Relaxed crystal structures

TaGa2 (I4/mmm), relaxed in r2SCAN:
{"group": "I4/mmm", "cell": {"a": 3.161, "c": 9.69}, "sites": [["Ta", "2a", 0, 0, 0], ["Ga", "4e", 0, 0, 0.3252]]}

OsGa2 (I4/mmm), relaxed in r2SCAN:
{"group": "I4/mmm", "cell": {"a": 3.208, "c": 8.202}, "sites": [["Os", "2a", 0, 0, 0], ["Ga", "4e", 0, 0, 0.335]]}

GaTaTe2 (P-6m2), relaxed in r2SCAN:
{"group": "P-6m2", "cell": {"a": 3.647, "c": 9.825}, "sites": [["Ta", "1a", 0, 0, 0], ["Ga", "1d", "1/3", "2/3", 0.5], ["Te", "2h", "1/3", "2/3", 0.1845]]}

TaGa2Si (I4/mmm), relaxed in r2SCAN:
{"group": "I4/mmm", "cell": {"a": 3.724, "c": 8.84}, "sites": [["Ta", "2a", 0, 0, 0], ["Si", "2b", 0, 0, 0.5], ["Ga", "4d", 0, 0.5, 0.25]]}

WGa3 (Immm), relaxed in r2SCAN:
{"group": "Immm", "cell": {"a": 3.634, "b": 3.97, "c": 8.35}, "sites": [["W", "2a", 0, 0, 0], ["Ga", "2c", 0.5, 0.5, 0], ["Ga", "4j", 0.5, 0, 0.2514]]}

TaZnGa2 (P4/mmm), relaxed in r2SCAN:
{"group": "P4/mmm", "cell": {"a": 3.981, "c": 3.859}, "sites": [["Ta", "1a", 0, 0, 0], ["Zn", "1c", 0.5, 0.5, 0], ["Ga", "2e", 0, 0.5, 0.5]]}

TaZnGa2 (P4/mmm), relaxed in PBEsol:
{"group": "P4/mmm", "cell": {"a": 3.969, "c": 3.837}, "sites": [["Ta", "1a", 0, 0, 0], ["Zn", "1c", 0.5, 0.5, 0], ["Ga", "2e", 0, 0.5, 0.5]]}

LiTaGa2 (P4/mmm), relaxed in PBEsol:
{"group": "P4/mmm", "cell": {"a": 3.955, "c": 3.745}, "sites": [["Ta", "1a", 0, 0, 0], ["Li", "1c", 0.5, 0.5, 0], ["Ga", "2e", 0, 0.5, 0.5]]}

TaZnGa2 (I-4m2), relaxed in r2SCAN:
{"group": "I-4m2", "cell": {"a": 3.731, "c": 8.886}, "sites": [["Ta", "2a", 0, 0, 0], ["Ga", "2b", 0, 0, 0.5], ["Zn", "2c", 0, 0.5, 0.25], ["Ga", "2d", 0, 0.5, 0.75]]}

WZn2Ga (P4/mmm), relaxed in r2SCAN:
{"group": "P4/mmm", "cell": {"a": 3.772, "c": 4.019}, "sites": [["W", "1a", 0, 0, 0], ["Ga", "1c", 0.5, 0.5, 0], ["Zn", "2e", 0, 0.5, 0.5]]}

TaZnGaAl (Pmmm), relaxed in r2SCAN:
{"group": "Pmmm", "cell": {"a": 3.948, "b": 3.97, "c": 3.876}, "sites": [["Ta", "1a", 0, 0, 0], ["Zn", "1f", 0.5, 0.5, 0], ["Ga", "1g", 0, 0.5, 0.5], ["Al", "1d", 0.5, 0, 0.5]]}

TaPtGa (F-43m), relaxed in PBEsol:
{"group": "F-43m", "cell": {"a": 5.994}, "sites": [["Ta", "4a", 0, 0, 0], ["Ga", "4b", 0.5, 0.5, 0.5], ["Pt", "4c", 0.25, 0.25, 0.25]]}

TaGa3 (P6/mmm), relaxed in r2SCAN:
{"group": "P6/mmm", "cell": {"a": 5.121, "c": 2.8}, "sites": [["Ta", "1a", 0, 0, 0], ["Ga", "3g", 0.5, 0, 0.5]]}

TaGa2Si (Cmmm), relaxed in PBEsol:
{"group": "Cmmm", "cell": {"a": 4.973, "b": 8.97, "c": 2.745}, "sites": [["Ta", "2a", 0, 0, 0], ["Si", "2c", 0.5, 0, 0.5], ["Ga", "4f", 0.25, 0.25, 0.5]]}

TaZnGa2 (Cmmm), relaxed in PBEsol:
{"group": "Cmmm", "cell": {"a": 5.157, "b": 8.645, "c": 2.768}, "sites": [["Ta", "2a", 0, 0, 0], ["Zn", "2c", 0.5, 0, 0.5], ["Ga", "4f", 0.25, 0.25, 0.5]]}

TaZnGa2 (Cmmm), relaxed in r2SCAN:
{"group": "Cmmm", "cell": {"a": 5.182, "b": 8.674, "c": 2.786}, "sites": [["Ta", "2a", 0, 0, 0], ["Zn", "2c", 0.5, 0, 0.5], ["Ga", "4f", 0.25, 0.25, 0.5]]}
